Relaxed structures from a DFT study of the etch step (*N)2(*NH)TiF + HF(g) + H2O(g) → (*N)2TiF2···*NH2 + H2O(g) (HF adding across the Ti-N back bond (to *NH), with H2O as the proton's relay; Ti in place of the reacting Si atom) on β-Si3N4(0001) with 6.0 NH2 and 6.0 NH per nm²

They can include metastable forms, forms that only their symmetry keeps from distorting, and reference structures, such as a clean host or a free molecule. Many lattices were held, and may come from another functional. Learned potentials proposed many of the starting structures, and made any amorphous part.

A slab (2 F, 46 H, 68 N, 1 O, 44 Si and 1 Ti atoms), relaxed in r2SCAN+rVV10 with the first 60 atoms held:
162
Lattice="13.1581 0 0 -6.5791 11.3953 0 0 0 25" pbc="T T F"
H 10.907 0.976 6
H 6.859 1.361 6
H 1.971 1.461 6
H 4.328 4.775 6
H 0.28 5.159 6
H 8.55 5.26 6
H -2.251 8.573 6
H 6.859 8.958 6
H 1.971 9.058 6
H 4.546 1.866 6.36
H -0.657 2.727 6.36
H 9.269 3.005 6.359
H -2.033 5.664 6.36
H 5.922 6.525 6.36
H 2.689 6.803 6.359
H 4.546 9.463 6.36
H -0.657 10.323 6.36
H -3.89 10.602 6.359
N 8.772 0 7.197
Si 10.487 0.212 7.197
Si 7.731 1.379 7.197
Si 1.52 2.207 7.197
N -0.203 2.392 7.197
N 4.609 2.426 7.197
N 8.752 2.779 7.197
N 2.193 3.798 7.197
Si 3.908 4.011 7.197
Si 1.152 5.177 7.197
Si 8.099 6.006 7.197
N -1.97 6.225 7.197
N 6.376 6.191 7.197
N 2.173 6.577 7.197
N -4.386 7.597 7.197
Si -2.672 7.809 7.197
Si 7.731 8.975 7.197
Si 1.52 9.804 7.197
N -0.203 9.989 7.197
N 4.609 10.023 7.197
N -4.406 10.375 7.197
N 4.386 0 8.649
N 10.985 1.02 8.649
N 1.97 1.372 8.649
N 6.783 1.406 8.649
Si 5.059 1.591 8.649
Si -1.152 2.42 8.649
Si 9.251 3.586 8.649
N -2.193 3.799 8.649
N 4.406 4.818 8.649
N 0.203 5.205 8.649
N 8.549 5.171 8.649
Si -1.52 5.389 8.649
Si 5.427 6.218 8.649
Si 2.672 7.384 8.649
N 4.386 7.597 8.649
N -2.173 8.617 8.649
N 1.97 8.969 8.649
N 6.782 9.003 8.649
Si 5.059 9.188 8.649
Si -1.152 10.017 8.649
Si -3.908 11.183 8.649
N 8.772 0.013 10.138
Si 10.497 0.208 10.109
Si 7.732 1.4 10.108
Si 1.51 2.218 10.09
N -0.217 2.395 10.102
N 4.612 2.412 10.099
N 8.759 2.8 10.101
N 2.195 3.807 10.13
Si 3.913 4.002 10.105
Si 1.158 5.195 10.109
Si 8.084 6.001 10.102
N -1.96 6.209 10.095
N 6.359 6.186 10.095
N 2.181 6.596 10.097
N 8.77 7.586 10.127
Si -2.668 7.793 10.099
Si 7.735 8.969 10.098
Si 1.514 9.813 10.099
N -0.211 9.987 10.089
N 4.615 10.014 10.093
N -4.38 10.346 10.074
N 1.995 1.329 11.462
N -2.174 8.602 11.549
Si -1.151 9.988 11.547
Si -3.893 11.158 11.516
N 11 1.006 11.571
N 6.781 1.435 11.569
Si 5.052 1.568 11.552
Si -1.141 2.408 11.58
Si 9.256 3.614 11.557
N 4.418 4.796 11.565
N 0.221 5.225 11.565
N 8.54 5.185 11.559
Si -1.498 5.393 11.562
Si 5.418 6.21 11.558
Si 2.666 7.414 11.555
N 4.388 7.599 11.644
N 1.961 8.99 11.553
N 6.796 9.028 11.554
Si 5.075 9.188 11.553
N -2.181 11.368 11.632
N -2.181 3.8 11.666
N 4.414 2.4 12.921
N 8.74 2.739 12.937
N 6.429 6.234 12.933
N -2.028 6.267 12.929
N 2.151 6.573 12.944
N -0.152 10.002 12.931
N 4.555 10.05 12.933
N -4.45 10.4 12.949
Si 10.474 0.224 13.032
Si 7.722 1.368 13.023
N -0.136 2.384 12.986
Si 3.901 4.046 13.041
Si 8.125 6.04 13.013
Si -2.681 7.841 13.021
Si 7.714 8.998 13.028
Si 1.541 9.804 13.025
Si 1.128 5.205 13.052
N 8.763 0.005 13.187
Ti 1.725 2.056 13.183
N 2.205 3.878 13.221
N -4.387 7.637 13.172
H -0.399 3.143 13.63
H -2.426 5.635 13.624
H 2.888 6.552 13.647
H 6.095 6.921 13.612
H 4.154 9.413 13.623
H 9.455 2.778 13.657
H -3.743 10.419 13.683
H -0.552 10.6 13.65
H 4.558 1.879 13.78
N 6.725 1.367 14.442
N 4.428 4.863 14.449
N 0.15 5.138 14.443
N 8.683 5.215 14.427
N -2.236 8.732 14.43
N 6.71 8.898 14.425
N 2.097 8.993 14.44
N 10.961 1.002 14.501
H 11.642 1.749 14.477
H 6.024 9.63 14.549
H 8.329 4.285 14.599
H 5.39 5.142 14.566
H -0.597 5.79 14.612
H 1.764 8.058 14.627
H -1.25 8.853 14.619
H 6.308 2.246 14.723
F 2.189 1.294 14.803
H 7.139 0.916 15.248
H 10.233 1.198 15.174
H 0.367 4.55 15.235
H 3.959 4.636 15.314
H 8.673 5.771 15.272
H -2.732 8.459 15.268
H 7.206 8.731 15.291
H 2.14 9.555 15.279
H 12.485 0.326 15.622
H 0.868 0.528 15.743
O 0.046 0.486 16.268
H -0.195 1.959 16.436
F -0.412 2.918 16.374

A slab (2 F, 46 H, 68 N, 1 O, 44 Si and 1 Ti atoms), relaxed in r2SCAN+rVV10 with the first 60 atoms held:
162
Lattice="13.1581 0 0 -6.5791 11.3953 0 0 0 25" pbc="T T F"
H 10.907 0.976 6
H 6.859 1.361 6
H 1.971 1.461 6
H 4.328 4.775 6
H 0.28 5.159 6
H 8.55 5.26 6
H -2.251 8.573 6
H 6.859 8.958 6
H 1.971 9.058 6
H 4.546 1.866 6.36
H -0.657 2.727 6.36
H 9.269 3.005 6.359
H -2.033 5.664 6.36
H 5.922 6.525 6.36
H 2.689 6.803 6.359
H 4.546 9.463 6.36
H -0.657 10.323 6.36
H -3.89 10.602 6.359
N 8.772 0 7.197
Si 10.487 0.212 7.197
Si 7.731 1.379 7.197
Si 1.52 2.207 7.197
N -0.203 2.392 7.197
N 4.609 2.426 7.197
N 8.752 2.779 7.197
N 2.193 3.798 7.197
Si 3.908 4.011 7.197
Si 1.152 5.177 7.197
Si 8.099 6.006 7.197
N -1.97 6.225 7.197
N 6.376 6.191 7.197
N 2.173 6.577 7.197
N -4.386 7.597 7.197
Si -2.672 7.809 7.197
Si 7.731 8.975 7.197
Si 1.52 9.804 7.197
N -0.203 9.989 7.197
N 4.609 10.023 7.197
N -4.406 10.375 7.197
N 4.386 0 8.649
N 10.985 1.02 8.649
N 1.97 1.372 8.649
N 6.783 1.406 8.649
Si 5.059 1.591 8.649
Si -1.152 2.42 8.649
Si 9.251 3.586 8.649
N -2.193 3.799 8.649
N 4.406 4.818 8.649
N 0.203 5.205 8.649
N 8.549 5.171 8.649
Si -1.52 5.389 8.649
Si 5.427 6.218 8.649
Si 2.672 7.384 8.649
N 4.386 7.597 8.649
N -2.173 8.617 8.649
N 1.97 8.969 8.649
N 6.782 9.003 8.649
Si 5.059 9.188 8.649
Si -1.152 10.017 8.649
Si -3.908 11.183 8.649
Si 10.5 0.198 10.107
Si 7.743 1.383 10.097
Si 1.514 2.201 10.126
N -0.219 2.398 10.104
N 4.619 2.418 10.089
N 8.755 2.793 10.093
N 2.193 3.793 10.136
Si 3.91 4.002 10.102
Si 1.159 5.181 10.106
Si 8.078 6.007 10.099
N -1.95 6.223 10.091
N 6.354 6.187 10.096
N 2.173 6.589 10.093
N 8.77 7.59 10.126
Si -2.669 7.802 10.1
Si 7.738 8.977 10.1
Si 1.508 9.803 10.102
N -0.215 9.988 10.093
N 4.623 10.011 10.095
N -4.382 10.362 10.084
N 2.202 11.393 10.129
N 1.945 1.333 11.55
N 6.805 1.407 11.547
Si 5.088 1.592 11.54
Si -1.205 2.432 11.52
Si 9.226 3.619 11.546
Si -3.899 11.175 11.536
N 4.395 0.005 11.636
N 11 0.996 11.579
N 10.941 3.823 11.612
N 4.379 4.816 11.554
N 0.219 5.182 11.566
N 8.516 5.186 11.558
Si -1.501 5.402 11.551
Si 5.405 6.205 11.557
Si 2.663 7.396 11.555
N 4.382 7.598 11.641
N -2.182 8.613 11.552
N 1.949 8.97 11.555
N 6.801 9.022 11.557
Si 5.081 9.178 11.552
Si -1.161 10.007 11.552
N 4.619 2.496 12.899
N 8.749 2.727 12.926
N 6.41 6.222 12.939
N -2.032 6.266 12.921
N 2.168 6.516 12.934
N -0.164 10.003 12.937
N 4.573 10.037 12.934
Si 10.458 0.188 13.038
Si 7.721 1.362 13.014
N -0.28 2.489 13.01
Si 3.892 4.031 13.026
Si 1.153 5.149 13.044
Si 8.106 6.032 13.017
Si -2.688 7.842 13.02
Si 7.716 8.991 13.033
Si 1.529 9.795 13.022
N -4.437 10.382 12.958
N 2.18 3.761 13.242
N -4.394 7.622 13.176
N 2.177 11.39 13.159
Ti 1.733 1.912 13.384
H -0.377 3.427 13.438
H -2.43 5.632 13.614
H 2.91 6.499 13.635
H 6.06 6.892 13.626
H 4.194 9.399 13.634
H -0.528 10.651 13.635
H -0.849 1.939 13.669
H 4.431 1.88 13.685
H 9.436 2.822 13.667
H -3.719 10.395 13.683
N 6.754 1.311 14.439
N 4.323 4.916 14.438
N 0.127 5.081 14.403
N 8.667 5.194 14.423
N -2.247 8.725 14.431
N 6.721 8.899 14.44
N 2.097 8.976 14.426
N 10.962 0.953 14.494
F 3.05 1.204 14.516
H 8.269 4.284 14.61
H 5.297 5.128 14.602
H -0.576 5.786 14.556
H 1.773 8.037 14.609
H -1.266 8.9 14.6
H 6.103 9.678 14.62
H 6.16 2.09 14.682
H 11.859 0.745 14.929
O 0.653 1.171 14.935
H 10.278 1.242 15.175
H 0.359 4.546 15.233
H 7.193 0.913 15.258
H 3.843 4.635 15.283
H 8.679 5.756 15.265
H -2.724 8.446 15.277
H 7.225 8.641 15.28
H 2.144 9.53 15.27
H 1.292 0.626 15.411
H 0.36 2.245 15.861
F 0.171 3.018 16.465

A slab (2 F, 46 H, 68 N, 1 O, 44 Si and 1 Ti atoms), relaxed in r2SCAN+rVV10 with the first 60 atoms held:
162
Lattice="13.1581 0 0 -6.5791 11.3953 0 0 0 25" pbc="T T F"
H 10.907 0.976 6
H 6.859 1.361 6
H 1.971 1.461 6
H 4.328 4.775 6
H 0.28 5.159 6
H 8.55 5.26 6
H -2.251 8.573 6
H 6.859 8.958 6
H 1.971 9.058 6
H 4.546 1.866 6.36
H -0.657 2.727 6.36
H 9.269 3.005 6.359
H -2.033 5.664 6.36
H 5.922 6.525 6.36
H 2.689 6.803 6.359
H 4.546 9.463 6.36
H -0.657 10.323 6.36
H -3.89 10.602 6.359
N 8.772 0 7.197
Si 10.487 0.212 7.197
Si 7.731 1.379 7.197
Si 1.52 2.207 7.197
N -0.203 2.392 7.197
N 4.609 2.426 7.197
N 8.752 2.779 7.197
N 2.193 3.798 7.197
Si 3.908 4.011 7.197
Si 1.152 5.177 7.197
Si 8.099 6.006 7.197
N -1.97 6.225 7.197
N 6.376 6.191 7.197
N 2.173 6.577 7.197
N -4.386 7.597 7.197
Si -2.672 7.809 7.197
Si 7.731 8.975 7.197
Si 1.52 9.804 7.197
N -0.203 9.989 7.197
N 4.609 10.023 7.197
N -4.406 10.375 7.197
N 4.386 0 8.649
N 10.985 1.02 8.649
N 1.97 1.372 8.649
N 6.783 1.406 8.649
Si 5.059 1.591 8.649
Si -1.152 2.42 8.649
Si 9.251 3.586 8.649
N -2.193 3.799 8.649
N 4.406 4.818 8.649
N 0.203 5.205 8.649
N 8.549 5.171 8.649
Si -1.52 5.389 8.649
Si 5.427 6.218 8.649
Si 2.672 7.384 8.649
N 4.386 7.597 8.649
N -2.173 8.617 8.649
N 1.97 8.969 8.649
N 6.782 9.003 8.649
Si 5.059 9.188 8.649
Si -1.152 10.017 8.649
Si -3.908 11.183 8.649
Si 10.499 0.197 10.107
Si 7.743 1.383 10.097
Si 1.515 2.201 10.127
N -0.219 2.398 10.104
N 4.619 2.419 10.089
N 8.755 2.792 10.093
N 2.193 3.793 10.137
Si 3.909 4.002 10.101
Si 1.158 5.181 10.106
Si 8.078 6.007 10.099
N -1.949 6.223 10.091
N 6.354 6.187 10.096
N 2.172 6.59 10.094
N 8.771 7.59 10.126
Si -2.668 7.802 10.1
Si 7.738 8.978 10.1
Si 1.508 9.803 10.102
N -0.216 9.989 10.093
N 4.623 10.011 10.095
N -4.383 10.363 10.085
N 2.202 11.393 10.127
N 6.805 1.406 11.547
Si 5.088 1.592 11.54
Si -1.206 2.43 11.519
Si 9.226 3.619 11.546
Si -3.901 11.176 11.538
N 4.394 0.005 11.637
N 10.998 0.995 11.579
N 1.946 1.336 11.552
N 10.941 3.821 11.613
N 4.379 4.818 11.553
N 0.219 5.181 11.568
N 8.516 5.186 11.557
Si -1.501 5.4 11.551
Si 5.405 6.206 11.556
Si 2.663 7.397 11.555
N 4.382 7.598 11.639
N -2.182 8.613 11.552
N 1.949 8.971 11.556
N 6.8 9.02 11.556
Si 5.081 9.178 11.551
Si -1.162 10.008 11.553
N 4.622 2.5 12.899
N 8.746 2.728 12.925
N 6.41 6.222 12.937
N -2.035 6.264 12.92
N 2.168 6.517 12.933
N -0.164 10.003 12.938
N 4.574 10.036 12.933
Si 10.458 0.186 13.039
Si 7.72 1.361 13.015
N -0.281 2.482 13.01
Si 3.895 4.034 13.026
Si 1.153 5.151 13.047
Si 8.105 6.033 13.015
Si -2.688 7.841 13.02
Si 7.715 8.99 13.033
Si 1.528 9.795 13.022
N -4.442 10.382 12.958
N 2.182 3.764 13.249
N -4.394 7.622 13.174
N 2.177 11.391 13.158
Ti 1.735 1.92 13.388
H -0.38 3.418 13.441
H -2.438 5.629 13.61
H 2.905 6.507 13.638
H 6.062 6.894 13.623
H 4.197 9.398 13.634
H -0.53 10.648 13.637
H -0.853 1.926 13.665
H 4.434 1.883 13.685
H 9.417 2.846 13.676
H -3.731 10.405 13.69
N 6.755 1.311 14.441
N 4.328 4.919 14.438
N 0.131 5.098 14.408
N 8.662 5.195 14.424
N -2.243 8.718 14.433
N 6.72 8.891 14.44
N 2.096 8.978 14.427
N 10.98 0.93 14.496
F 3.056 1.192 14.506
H -0.591 5.788 14.541
H 8.248 4.293 14.619
H 5.302 5.134 14.598
H 1.765 8.042 14.617
H -1.261 8.892 14.595
H 6.099 9.668 14.622
H 6.161 2.089 14.685
H 11.873 0.713 14.93
O 0.671 1.227 14.966
H 10.332 1.322 15.161
H 0.318 4.541 15.234
H 7.194 0.909 15.258
H 3.851 4.641 15.285
H 8.681 5.764 15.262
H -2.708 8.421 15.28
H 7.228 8.638 15.278
H 2.155 9.535 15.268
H 1.324 0.738 15.481
H 0.173 2.248 15.848
F -0.181 2.981 16.428

A slab (2 F, 46 H, 68 N, 1 O, 44 Si and 1 Ti atoms), relaxed in r2SCAN+rVV10 with the first 60 atoms held:
162
Lattice="13.1581 0 0 -6.5791 11.3953 0 0 0 25" pbc="T T F"
H 10.907 0.976 6
H 6.859 1.361 6
H 1.971 1.461 6
H 4.328 4.775 6
H 0.28 5.159 6
H 8.55 5.26 6
H -2.251 8.573 6
H 6.859 8.958 6
H 1.971 9.058 6
H 4.546 1.866 6.36
H -0.657 2.727 6.36
H 9.269 3.005 6.359
H -2.033 5.664 6.36
H 5.922 6.525 6.36
H 2.689 6.803 6.359
H 4.546 9.463 6.36
H -0.657 10.323 6.36
H -3.89 10.602 6.359
N 8.772 0 7.197
Si 10.487 0.212 7.197
Si 7.731 1.379 7.197
Si 1.52 2.207 7.197
N -0.203 2.392 7.197
N 4.609 2.426 7.197
N 8.752 2.779 7.197
N 2.193 3.798 7.197
Si 3.908 4.011 7.197
Si 1.152 5.177 7.197
Si 8.099 6.006 7.197
N -1.97 6.225 7.197
N 6.376 6.191 7.197
N 2.173 6.577 7.197
N -4.386 7.597 7.197
Si -2.672 7.809 7.197
Si 7.731 8.975 7.197
Si 1.52 9.804 7.197
N -0.203 9.989 7.197
N 4.609 10.023 7.197
N -4.406 10.375 7.197
N 4.386 0 8.649
N 10.985 1.02 8.649
N 1.97 1.372 8.649
N 6.783 1.406 8.649
Si 5.059 1.591 8.649
Si -1.152 2.42 8.649
Si 9.251 3.586 8.649
N -2.193 3.799 8.649
N 4.406 4.818 8.649
N 0.203 5.205 8.649
N 8.549 5.171 8.649
Si -1.52 5.389 8.649
Si 5.427 6.218 8.649
Si 2.672 7.384 8.649
N 4.386 7.597 8.649
N -2.173 8.617 8.649
N 1.97 8.969 8.649
N 6.782 9.003 8.649
Si 5.059 9.188 8.649
Si -1.152 10.017 8.649
Si -3.908 11.183 8.649
N 8.78 -0.001 10.125
Si 10.499 0.199 10.105
Si 7.737 1.38 10.095
N -0.221 2.394 10.11
N 4.616 2.414 10.091
N 8.756 2.782 10.086
N 2.193 3.782 10.134
Si 3.906 3.997 10.095
Si 1.165 5.173 10.1
Si 8.084 6.009 10.095
N -1.956 6.221 10.089
N 6.364 6.197 10.087
N 2.178 6.587 10.092
N -4.384 7.594 10.127
Si -2.666 7.801 10.099
Si 7.743 8.984 10.093
Si 1.503 9.808 10.098
N -0.222 9.992 10.097
N 4.627 10.014 10.096
N -4.389 10.376 10.096
Si 1.515 2.178 10.162
N 6.793 1.401 11.543
Si 5.073 1.592 11.549
Si -1.203 2.426 11.528
Si 9.232 3.603 11.533
N 4.398 4.828 11.528
N 8.52 5.166 11.542
Si -1.497 5.393 11.541
Si 5.417 6.212 11.542
Si 2.668 7.41 11.544
N 1.951 8.979 11.547
N 6.796 8.992 11.545
N 10.998 0.993 11.581
N 1.911 1.347 11.624
N 10.942 3.817 11.599
N 0.221 5.198 11.555
N 4.387 7.6 11.638
N -2.176 8.599 11.556
Si 5.079 9.179 11.551
Si -1.175 10.01 11.556
Si -3.932 11.202 11.566
N 4.375 0.004 11.659
N 4.638 2.519 12.912
N 8.749 2.717 12.914
N -1.996 6.243 12.929
N 6.418 6.19 12.926
N 2.155 6.582 12.939
N -0.174 9.997 12.941
N 4.571 10.036 12.939
Si 10.446 0.187 13.029
Si 7.713 1.358 13.006
N -0.32 2.529 13.042
Si 3.923 4.063 12.999
Si 1.157 5.208 13.023
Si 8.108 5.97 13.012
Si -2.67 7.805 13.015
Si 7.721 8.873 12.997
Si 1.52 9.792 13.015
N -4.422 10.27 12.951
N 2.215 3.854 13.145
N 2.166 11.386 13.148
N 8.788 7.546 13.168
H -0.441 3.472 13.445
Ti 1.685 2.1 13.526
H -2.371 5.607 13.631
H 2.907 6.534 13.628
H 6.07 6.842 13.63
H 4.16 9.395 13.62
H -3.647 10.218 13.619
H -0.523 10.664 13.63
H 4.388 1.898 13.679
H -0.862 1.974 13.72
H 9.432 2.815 13.657
H -5.437 11.077 13.96
O 0.547 0.338 14.448
F 2.984 1.108 14.424
N 6.753 1.306 14.437
N 4.317 4.947 14.428
N 0.176 5.107 14.416
N 8.653 5.137 14.429
N -2.256 8.704 14.426
N 6.713 8.774 14.399
N 2.098 8.996 14.433
N 10.92 0.978 14.495
H 8.238 4.236 14.623
H 5.289 5.116 14.644
H 1.784 8.055 14.623
H -1.282 8.922 14.582
H 6.071 9.537 14.562
H 6.134 2.069 14.666
H -0.471 5.834 14.674
H 11.759 0.631 14.946
H 10.193 1.169 15.168
H 0.477 4.494 15.165
H 3.791 4.66 15.244
H 7.217 8.545 15.246
H 0.984 0.538 15.288
H 7.193 0.917 15.259
F 1.094 2.639 15.281
H 8.652 5.715 15.261
H -2.716 8.414 15.278
H 2.107 9.565 15.268

A slab (2 F, 46 H, 68 N, 1 O, 44 Si and 1 Ti atoms), relaxed in r2SCAN+rVV10 with the first 60 atoms held:
162
Lattice="13.1581 0 0 -6.5791 11.3953 0 0 0 25" pbc="T T F"
H 10.907 0.976 6
H 6.859 1.361 6
H 1.971 1.461 6
H 4.328 4.775 6
H 0.28 5.159 6
H 8.55 5.26 6
H -2.251 8.573 6
H 6.859 8.958 6
H 1.971 9.058 6
H 4.546 1.866 6.36
H -0.657 2.727 6.36
H 9.269 3.005 6.359
H -2.033 5.664 6.36
H 5.922 6.525 6.36
H 2.689 6.803 6.359
H 4.546 9.463 6.36
H -0.657 10.323 6.36
H -3.89 10.602 6.359
N 8.772 0 7.197
Si 10.487 0.212 7.197
Si 7.731 1.379 7.197
Si 1.52 2.207 7.197
N -0.203 2.392 7.197
N 4.609 2.426 7.197
N 8.752 2.779 7.197
N 2.193 3.798 7.197
Si 3.908 4.011 7.197
Si 1.152 5.177 7.197
Si 8.099 6.006 7.197
N -1.97 6.225 7.197
N 6.376 6.191 7.197
N 2.173 6.577 7.197
N -4.386 7.597 7.197
Si -2.672 7.809 7.197
Si 7.731 8.975 7.197
Si 1.52 9.804 7.197
N -0.203 9.989 7.197
N 4.609 10.023 7.197
N -4.406 10.375 7.197
N 4.386 0 8.649
N 10.985 1.02 8.649
N 1.97 1.372 8.649
N 6.783 1.406 8.649
Si 5.059 1.591 8.649
Si -1.152 2.42 8.649
Si 9.251 3.586 8.649
N -2.193 3.799 8.649
N 4.406 4.818 8.649
N 0.203 5.205 8.649
N 8.549 5.171 8.649
Si -1.52 5.389 8.649
Si 5.427 6.218 8.649
Si 2.672 7.384 8.649
N 4.386 7.597 8.649
N -2.173 8.617 8.649
N 1.97 8.969 8.649
N 6.782 9.003 8.649
Si 5.059 9.188 8.649
Si -1.152 10.017 8.649
Si -3.908 11.183 8.649
N 8.769 0.014 10.139
Si 10.494 0.208 10.107
Si 7.73 1.403 10.111
Si 1.513 2.219 10.088
N -0.215 2.397 10.1
N 4.608 2.41 10.098
N 8.758 2.801 10.101
N 2.195 3.81 10.135
Si 3.916 4.003 10.108
Si 1.157 5.196 10.11
Si 8.084 5.999 10.103
N -1.96 6.209 10.094
N 6.36 6.188 10.094
N 2.179 6.599 10.1
N 8.772 7.584 10.13
Si -2.667 7.793 10.1
Si 7.736 8.968 10.098
Si 1.514 9.814 10.099
N -0.21 9.983 10.089
N 4.616 10.016 10.093
N -4.376 10.342 10.072
N 2.001 1.326 11.452
Si -1.146 9.985 11.548
Si -3.889 11.157 11.511
N 10.995 1.008 11.564
N 6.776 1.445 11.572
Si 5.046 1.566 11.552
Si -1.141 2.405 11.574
Si 9.254 3.61 11.562
N 4.428 4.791 11.569
N 0.215 5.23 11.573
N 8.538 5.183 11.562
Si -1.507 5.389 11.56
Si 5.419 6.21 11.559
Si 2.675 7.421 11.554
N 4.394 7.605 11.639
N -2.164 8.593 11.553
N 1.962 8.992 11.555
N 6.802 9.035 11.556
Si 5.081 9.195 11.555
N -2.178 11.363 11.624
N -2.18 3.796 11.66
N 4.382 2.381 12.921
N 8.754 2.74 12.945
N -2.043 6.248 12.938
N 6.432 6.249 12.931
N 2.179 6.572 12.947
N -0.147 10.008 12.933
N 4.561 10.059 12.934
Si 10.475 0.234 13.027
Si 7.723 1.381 13.025
N -0.115 2.384 12.964
Si 1.145 5.21 13.038
Si 8.124 6.045 13.013
Si -2.68 7.838 13.024
Si 7.721 9.01 13.03
Si 1.547 9.813 13.027
N -4.44 10.411 12.951
Si 3.915 4.046 13.057
N 8.764 0.016 13.188
Ti 1.745 2.06 13.173
N 2.214 3.89 13.226
N -4.386 7.642 13.173
H 9.515 2.684 13.624
H -2.512 5.622 13.597
H 2.938 6.527 13.626
H 6.094 6.935 13.608
H 4.172 9.424 13.632
H -0.546 10.617 13.644
H -0.49 3.017 13.675
H -3.732 10.425 13.685
H 4.611 1.896 13.784
N 10.911 1.132 14.436
N 6.712 1.384 14.438
N 8.694 5.217 14.418
H -0.641 5.832 14.39
N -2.224 8.728 14.428
N 6.722 8.915 14.433
N 2.11 9.001 14.438
H 8.403 4.257 14.547
N 4.465 4.813 14.466
N 0.168 5.222 14.481
H 11.893 1.27 14.631
H 5.399 5.172 14.573
H 1.819 8.049 14.606
H -1.238 8.864 14.604
H 6.085 9.685 14.591
H 6.328 2.278 14.726
F 2.075 1.374 14.86
H 7.133 0.937 15.243
H 0.744 5.567 15.25
H 10.413 0.871 15.277
H 3.891 4.833 15.3
H 8.634 5.741 15.281
H -2.708 8.454 15.273
H 7.231 8.698 15.281
H 2.126 9.543 15.291
H 0.354 3.684 15.691
H 1.299 2.48 15.99
O 0.829 3.223 16.418
H 1.821 4.302 16.635
F 2.39 5.113 16.631

A slab (2 F, 46 H, 68 N, 1 O, 44 Si and 1 Ti atoms), relaxed in r2SCAN+rVV10 with the first 60 atoms held:
162
Lattice="13.1581 0 0 -6.5791 11.3953 0 0 0 25" pbc="T T F"
H 10.907 0.976 6
H 6.859 1.361 6
H 1.971 1.461 6
H 4.328 4.775 6
H 0.28 5.159 6
H 8.55 5.26 6
H -2.251 8.573 6
H 6.859 8.958 6
H 1.971 9.058 6
H 4.546 1.866 6.36
H -0.657 2.727 6.36
H 9.269 3.005 6.359
H -2.033 5.664 6.36
H 5.922 6.525 6.36
H 2.689 6.803 6.359
H 4.546 9.463 6.36
H -0.657 10.323 6.36
H -3.89 10.602 6.359
N 8.772 0 7.197
Si 10.487 0.212 7.197
Si 7.731 1.379 7.197
Si 1.52 2.207 7.197
N -0.203 2.392 7.197
N 4.609 2.426 7.197
N 8.752 2.779 7.197
N 2.193 3.798 7.197
Si 3.908 4.011 7.197
Si 1.152 5.177 7.197
Si 8.099 6.006 7.197
N -1.97 6.225 7.197
N 6.376 6.191 7.197
N 2.173 6.577 7.197
N -4.386 7.597 7.197
Si -2.672 7.809 7.197
Si 7.731 8.975 7.197
Si 1.52 9.804 7.197
N -0.203 9.989 7.197
N 4.609 10.023 7.197
N -4.406 10.375 7.197
N 4.386 0 8.649
N 10.985 1.02 8.649
N 1.97 1.372 8.649
N 6.783 1.406 8.649
Si 5.059 1.591 8.649
Si -1.152 2.42 8.649
Si 9.251 3.586 8.649
N -2.193 3.799 8.649
N 4.406 4.818 8.649
N 0.203 5.205 8.649
N 8.549 5.171 8.649
Si -1.52 5.389 8.649
Si 5.427 6.218 8.649
Si 2.672 7.384 8.649
N 4.386 7.597 8.649
N -2.173 8.617 8.649
N 1.97 8.969 8.649
N 6.782 9.003 8.649
Si 5.059 9.188 8.649
Si -1.152 10.017 8.649
Si -3.908 11.183 8.649
N 8.772 0.014 10.139
Si 10.497 0.208 10.109
Si 7.732 1.4 10.108
Si 1.511 2.218 10.089
N -0.217 2.395 10.102
N 4.612 2.411 10.099
N 8.759 2.799 10.101
N 2.196 3.807 10.13
Si 3.914 4.002 10.105
Si 1.158 5.195 10.109
Si 8.084 6 10.102
N -1.959 6.209 10.096
N 6.359 6.187 10.095
N 2.181 6.597 10.097
N 8.771 7.585 10.127
Si -2.668 7.792 10.099
Si 7.735 8.968 10.097
Si 1.514 9.813 10.099
N -0.211 9.986 10.09
N 4.615 10.015 10.093
N -4.38 10.345 10.073
N 1.998 1.329 11.46
N -2.175 8.601 11.549
Si -1.15 9.986 11.548
Si -3.893 11.156 11.514
N 10.999 1.008 11.57
N 6.78 1.433 11.569
Si 5.051 1.567 11.553
Si -1.14 2.409 11.58
Si 9.257 3.613 11.557
N 4.419 4.795 11.566
N 0.222 5.225 11.566
N 8.541 5.184 11.559
Si -1.496 5.394 11.564
Si 5.417 6.209 11.559
Si 2.666 7.415 11.555
N 4.388 7.6 11.644
N 1.963 8.991 11.553
N 6.796 9.024 11.552
Si 5.075 9.188 11.554
N -2.181 11.367 11.632
N -2.18 3.801 11.667
N 4.412 2.399 12.92
N 8.737 2.739 12.935
N 6.43 6.233 12.933
N -2.024 6.271 12.933
N 2.148 6.576 12.944
N -0.15 9.998 12.932
N 4.559 10.053 12.934
N -4.454 10.397 12.945
Si 10.474 0.226 13.03
Si 7.721 1.368 13.023
N -0.133 2.383 12.985
Si 3.903 4.047 13.043
Si 8.126 6.038 13.013
Si -2.683 7.844 13.022
Si 7.712 8.995 13.026
Si 1.543 9.803 13.026
Si 1.13 5.205 13.054
N 8.764 0.005 13.188
Ti 1.731 2.056 13.18
N 2.207 3.879 13.222
N -4.388 7.635 13.171
H -0.391 3.146 13.626
H -2.414 5.64 13.632
H 6.094 6.918 13.612
H 4.168 9.416 13.628
H 9.447 2.786 13.66
H 2.88 6.566 13.653
H -3.75 10.425 13.682
H -0.552 10.592 13.652
H 4.551 1.877 13.78
N 6.725 1.366 14.443
N 0.157 5.14 14.448
N 8.683 5.211 14.427
N -2.248 8.744 14.427
N 6.713 8.889 14.427
N 2.1 8.996 14.443
N 10.965 1.01 14.497
H 11.646 1.758 14.451
N 4.433 4.861 14.451
H 8.316 4.286 14.6
H 5.394 5.141 14.568
H -0.584 5.796 14.625
H 1.762 8.066 14.644
H -1.267 8.86 14.639
H 6.047 9.633 14.581
H 6.302 2.241 14.726
F 2.202 1.273 14.787
H 7.133 0.911 15.248
H 10.236 1.225 15.164
H 0.366 4.536 15.231
H 3.961 4.642 15.317
H 8.665 5.769 15.271
H -2.777 8.518 15.259
H 7.215 8.687 15.283
H 2.16 9.564 15.277
H 12.463 0.34 15.589
H 0.858 0.466 15.678
O 0.048 0.453 16.222
H -0.117 1.934 16.407
F -0.29 2.903 16.362
